Relaxed surfaces of Y6Al3O (Cmc21)

Miller indices refer to the conventional cell with roughly a = 11.8 Å, b = 13.9 Å, c = 6.2 Å. A slab's termination, or an adsorbate's site, needn't be the most stable one. Unless it was free, the lattice is the bulk crystal's, which may come from another functional.

A (150) slab (24 Al, 8 O and 48 Y atoms, net moment 13.9 μB), relaxed in r2SCAN+rVV10 with the first 38 atoms held:
80
Lattice="6.1831 0 0 0 30.2441 0 0 0 25.8284" pbc="T T F"
O 3.358 4.925 10.884
Y 4.35 6.885 11.04
Al 3.289 12.357 10.961
Y 1.258 0.877 11.213
Al 5.64 17.13 11.337
Y 3.113 23.194 11.401
Y 4.211 19.906 11.526
Al 0.197 24.592 11.541
Y 4.43 29.259 11.47
Y 1.339 5.105 11.645
Al 3.289 9.772 11.574
Y 1.119 14.458 11.589
Y 0.021 11.171 11.714
Al 2.549 17.235 11.778
Y 4.35 3.244 11.902
Y 1.258 27.48 12.075
Al 0.197 22.007 12.154
O 0.266 29.439 12.231
Y 4.211 14.733 12.751
Y 1.119 8.176 13.077
O 3.358 23.714 13.597
Al 3.289 0.902 13.675
Y 4.35 25.674 13.753
Y 1.258 19.666 13.926
Al 5.64 5.675 14.05
Y 3.113 11.739 14.114
Y 4.211 8.452 14.239
Y 4.43 17.804 14.184
Y 1.119 3.003 14.302
Al 0.197 13.137 14.255
Al 3.289 28.561 14.287
Y 1.339 23.895 14.358
Y 0.021 29.96 14.428
Al 2.549 5.78 14.492
Y 4.35 22.033 14.616
Y 1.258 16.025 14.789
Al 0.197 10.552 14.867
O 0.266 17.985 14.944
Y 1.183 0.831 7.651
O 3.471 16.352 8.262
Al 3.239 23.711 8.303
Y 4.354 18.248 8.621
Y 1.239 12.357 8.735
Y 4.273 1.059 8.837
Y 3.233 4.439 8.761
Y 4.276 10.455 8.795
Y 1.214 25.949 8.76
Al 5.927 28.686 8.822
Al 0.177 5.816 8.903
Y 1.436 16.394 8.915
Al 3.326 21.222 8.873
Y 6.129 22.656 9.108
Y 4.387 14.641 9.238
Al 2.467 28.746 9.199
Al 0.183 3.221 9.349
O 0.147 10.559 9.327
Y 1.259 8.656 9.543
Y 4.322 26.189 9.878
Y 1.116 19.593 10.32
Y 4.208 3.317 15.508
Y 1.231 26.965 15.95
Y 4.35 14.253 16.285
O 3.239 12.351 16.501
Al 3.275 19.689 16.479
Y 1.295 8.269 16.59
Al 5.559 24.408 16.629
Y 3.037 0.254 16.721
Y 4.527 6.516 16.914
Al 3.269 17.094 16.925
Al 0.234 1.688 16.956
Y 1.184 12.455 17.033
Y 1.181 21.85 16.991
Al 2.835 24.468 17.006
Y 4.331 10.552 17.093
Y 0.142 18.471 17.067
Y 4.306 27.205 17.068
Y 1.262 4.661 17.207
Al 0.147 29.442 17.526
O 0.379 6.558 17.566
Y 4.274 22.079 18.178

A (331) slab (24 Al, 8 O and 48 Y atoms, net moment 12.6 μB), relaxed in r2SCAN+rVV10 with the first 33 atoms held:
80
Lattice="9.1238 0 0 1.5296 20.6151 0 0 0 25.9044" pbc="T T F"
Y 3.156 12.033 11.073
Al 1.094 14.31 11.349
Y 0.942 0.366 11.359
Y 9.711 17.505 11.442
Y 4.335 1.661 11.524
Y 3.265 5.189 11.518
Al 0.436 3.878 11.605
Y 1.921 8.472 11.649
Y 4.068 15.151 11.728
Y 6.585 4.697 12.03
Al 5.153 9.755 11.96
Al 6.974 0.144 12.22
Y 8.732 11.626 12.23
Y 7.389 15.054 12.432
Y 6.318 18.437 12.355
Y 7.498 7.815 12.686
O 2.667 6.786 12.853
O 7.986 17.09 12.859
Al 5.5 12.665 13.046
Al 2.15 2.993 13.431
Y 3.156 17.596 13.771
Al 10.217 19.873 14.047
Y 8.182 2.454 14.139
Y 0.942 5.93 14.056
Y 4.335 7.224 14.222
Y 3.265 10.753 14.216
Al 9.56 9.442 14.302
Y 1.921 14.035 14.347
Y 2.539 0.099 14.426
Y 6.585 10.261 14.728
Al 5.153 15.319 14.658
Al 6.974 5.707 14.918
Y 8.732 17.189 14.928
Al 5.129 1.742 8.157
Y 3.212 6.493 8.37
Al 3.67 13.572 8.625
Al 1.189 8.802 8.694
Y 2.066 16.034 8.738
Y 4.689 20.106 8.741
Y 4.076 9.785 8.917
Y 9.775 12.274 8.897
Al 1.879 19.12 9.007
Y 2.213 2.941 9.096
Y 5.756 16.49 9.08
Y 8.038 19.608 9.235
Al 5.155 4.108 9.341
Y 8.837 6.026 9.6
Al 8.409 15.127 9.56
Y 7.491 9.43 9.704
Y 7.584 2.271 9.872
Y 6.309 12.818 9.946
O 8.069 11.482 10.015
O 2.672 1.078 10.149
Al 5.422 7.227 10.425
Al 3.653 18.023 10.725
Y 4.824 3.443 14.971
Y 7.42 20.55 15.151
Y 7.438 13.374 15.278
O 6.45 2.032 15.503
O 2.585 12.324 15.598
Al 5.484 18.244 15.924
Al 2.11 8.604 16.117
Y 1.843 2.718 16.603
Y 9.892 11.498 16.598
Al 8.623 4.731 16.76
Y 8.142 7.934 16.787
Y 4.267 13.027 16.761
Al 9.473 14.852 16.865
Y 2.066 20.085 16.955
Al 3.768 0.216 17.233
Y 2.752 16.709 17.165
Y 2.248 6.006 17.433
Y 6.486 15.684 17.424
Y 7.04 2.051 17.522
Al 6.725 11.42 17.458
Y 4.827 8.977 17.602
Y 5.769 5.579 17.766
O 1.402 18.286 17.873
O 6.359 7.579 18.014
Y 8.366 18.608 17.984

A (001) slab (12 Al, 4 O and 24 Y atoms, net moment 6.8 μB), relaxed in r2SCAN+rVV10 with the first 15 atoms held:
40
Lattice="9.1238 0 0 -1.5296 8.9947 0 0 0 27.1021" pbc="T T F"
Y 2.539 2.081 11.84
Y 5.968 6.143 11.84
Y 0.391 4.924 11.978
Y 2.805 7.783 11.978
Y 5.859 2.756 12.059
Al 3.624 4.644 13.269
Y 8.182 0.796 13.833
Al -1.094 6.888 14.009
Al 0.62 8.918 14.009
O 6.457 2.252 14.078
Y 1.626 2.852 14.931
Y 5.055 6.914 14.931
Y 4.789 1.211 15.07
Y 7.203 4.071 15.07
Y 1.735 6.238 15.151
Y 7.781 1.134 7.808
O 6.16 2.503 7.923
Y 1.47 3.461 8.566
Y 4.429 6.965 8.566
Al 1.507 0.597 8.815
Al 7.258 7.409 8.815
Y 4.579 1.413 8.966
Y 6.969 4.244 8.966
Y 1.132 6.747 8.963
Al 3.833 4.467 10.298
Al 6.958 0.023 10.626
Al 8.738 2.131 10.626
O 1.076 6.795 11.073
Y -0.645 8.248 11.37
Al 4.022 4.308 16.35
Y -0.684 8.281 16.731
Al 6.95 0.111 17
Al 8.65 2.124 17
O 1.001 6.858 17.193
Y 0.264 4.977 18.006
Y 2.732 7.9 18.006
Y 2.474 2.193 18.177
Y 5.847 6.188 18.177
Y 5.879 2.74 18.304
Al 3.317 4.903 18.989

A (021) slab (18 Al, 6 O and 36 Y atoms, net moment 8.6 μB), relaxed in r2SCAN+rVV10 with the first 20 atoms held:
60
Lattice="11.0216 0 0 -4.735 9.9527 0 0 0 28.4649" pbc="T T F"
Al 5.326 3.598 12.276
O 8.664 1.489 12.727
Y 6.727 0.5 13.069
Y 8.726 3.663 13.069
Y -2.232 8.372 13.366
Y 3.208 1.792 13.765
Y 6.047 6.286 13.765
Y 10.23 0.5 14.042
Y 0.685 6.529 14.055
Al 3.304 4.875 14.288
O -0.942 7.557 15.047
Y 5.834 3.277 15.324
Y 0.718 3.364 15.285
Y 3.557 7.859 15.285
Al 1.669 0.517 16.115
Al 6.537 8.223 16.115
Al 7.397 0.718 16.182
Al 8.816 2.964 16.182
Y -2.116 6.085 16.189
Y -0.118 9.249 16.189
Al 9.006 1.273 7.839
O -3.635 9.258 8.133
Y 1.081 1.419 8.503
Y 5.47 8.367 8.503
Y -1.611 4.095 8.966
Y 1.896 9.648 8.966
Y 1.091 6.273 9.077
Y 4.222 4.295 9.335
Y -2.185 8.342 9.472
Al 6.824 2.651 9.882
O 2.599 5.32 10.314
Y 9.343 1.06 10.717
Y 4.163 1.196 10.702
Y 6.996 5.68 10.702
Al -0.989 5.98 11.416
Al 0.462 8.277 11.416
Y 1.408 3.833 11.519
Y 3.43 7.035 11.519
Al 1.285 0.742 11.566
Al 6.168 8.474 11.566
Al 1.784 5.835 16.992
O 5.211 3.671 17.353
Y 3.242 2.733 17.708
Y 5.211 5.85 17.708
Y 10.057 0.609 17.913
Y -0.328 4.019 18.416
Y 2.517 8.522 18.416
Y -2.772 8.712 18.609
Y 6.714 2.721 18.758
Al -0.186 7.079 18.819
O -4.379 9.728 19.681
Y 2.298 5.51 20.146
Y -2.683 5.663 20.278
Y 0.02 9.942 20.278
Al 7.874 0.456 20.582
Y 1.144 1.593 20.555
Al 9.258 2.646 20.582
Y 5.34 8.235 20.555
Al 3.934 2.938 20.659
Al 5.323 5.138 20.659

A (101) slab (24 Al, 8 O and 48 Y atoms, net moment 9.6 μB), relaxed in r2SCAN+rVV10 with the first 36 atoms held:
80
Lattice="13.2969 0 0 0 13.9428 0 0 0 25.4495" pbc="T T F"
Y 1.941 0.597 10.63
Y 8.589 6.374 10.63
Al 11.607 7.198 10.66
Al 6.478 8.664 10.697
Al 13.127 12.251 10.697
Al 4.958 13.716 10.66
Y 1.436 7.569 10.895
Y 8.085 13.345 10.895
Y 11.869 1.233 11.159
Y 5.221 5.738 11.159
Y 7.452 2.878 11.384
O 5.335 3.481 11.376
O 11.983 3.491 11.376
Y 0.804 4.094 11.384
Al 4.127 8.664 11.932
Al 10.775 12.251 11.932
Y 12.482 9.67 12.325
Y 5.833 11.244 12.325
Y 4.14 2.878 13.124
Y 10.788 4.094 13.124
Al 6.396 0.227 13.397
Al 1.268 1.692 13.434
Al 7.916 5.279 13.434
Al 13.044 6.744 13.397
Y 10.027 7.569 13.367
Y 3.378 13.345 13.367
Y 9.522 0.597 13.632
Y 2.874 6.374 13.632
Y 6.658 8.205 13.896
Y 0.01 12.71 13.896
Y 2.241 9.849 14.121
O 0.124 10.452 14.113
O 6.772 10.462 14.113
Y 8.89 11.065 14.121
Al 12.213 1.692 14.669
Al 5.564 5.279 14.669
Y 7.267 7.728 7.87
Y 0.619 13.186 7.87
Y 1.341 2.814 7.972
Y 7.99 4.157 7.972
Y 6.761 0.667 8.076
Al 11.944 1.512 8.103
Al 5.296 5.459 8.103
Y 0.113 6.305 8.076
Al 3.668 0.031 8.22
Al 10.316 6.941 8.22
Y 3.842 8.246 8.642
O 3.859 10.369 8.611
O 10.508 10.546 8.611
Y 10.49 12.668 8.642
Y 12.419 9.675 8.665
Y 5.77 11.239 8.665
Al 9.43 1.686 9.198
Al 2.782 5.285 9.198
Y 4.539 2.755 9.495
Y 11.187 4.216 9.495
Y 9.301 9.802 10.245
Y 2.653 11.112 10.245
Y 7.256 2.711 15.348
Y 0.608 4.26 15.348
Y 12.249 9.949 15.85
Y 5.6 10.966 15.85
Al 1.273 7.383 16.063
Al 9.391 8.709 16.105
Al 2.743 12.205 16.105
Al 7.921 13.531 16.063
Y 4.986 0.37 16.212
Y 11.635 6.602 16.212
Y 1.375 1.084 16.482
Y 8.023 5.887 16.482
Y 4.402 7.381 16.575
Y 11.05 13.533 16.575
Y 10.434 3.179 16.68
Y 3.786 3.793 16.68
O 1.787 3.189 16.798
O 8.435 3.783 16.798
Al 7.028 8.738 17.262
Al 0.38 12.176 17.262
Y 2.071 9.75 17.735
Y 8.719 11.164 17.735

A (010) slab (12 Al, 4 O and 24 Y atoms, net moment 5.4 μB), relaxed in r2SCAN+rVV10 with the first 15 atoms held:
40
Lattice="6.1831 0 0 0 11.7719 0 0 0 28.2362" pbc="T T F"
Al 5.64 5.886 11.696
Al 2.549 5.886 12.15
Y 4.211 3.228 12.52
Y 4.211 8.544 12.52
Y 3.113 0 13.156
Al 0.197 1.328 13.615
Al 0.197 10.444 13.615
Y 4.43 5.886 14.621
Y 1.258 4.015 14.8
Y 1.258 7.757 14.8
O 3.358 0 15.413
O 0.266 5.886 15.403
Y 4.35 1.871 16.016
Y 4.35 9.901 16.016
Y 1.339 0 16.195
Y 4.257 0 7.706
Y 1.187 1.897 8.081
Y 1.187 9.875 8.081
O 0.131 0 8.276
O 3.535 5.886 8.523
Y 4.379 3.999 9.112
Y 1.485 5.886 9.141
Y 4.379 7.773 9.112
Al 3.24 1.316 10.242
Al 3.24 10.456 10.242
Y 6.114 0 10.74
Y 1.099 3.267 11.258
Y 1.099 8.505 11.258
Al 3.258 4.528 17.25
Al 3.258 7.244 17.25
Y 0.027 5.886 17.649
Y 1.195 2.602 18.428
Y 1.195 9.17 18.428
Al 5.545 0 18.524
Al 2.859 0 18.857
Y 4.278 2.598 19.641
Y 4.278 9.174 19.641
Y 3.068 5.886 20.01
Al 0.245 4.612 20.549
Al 0.245 7.16 20.549
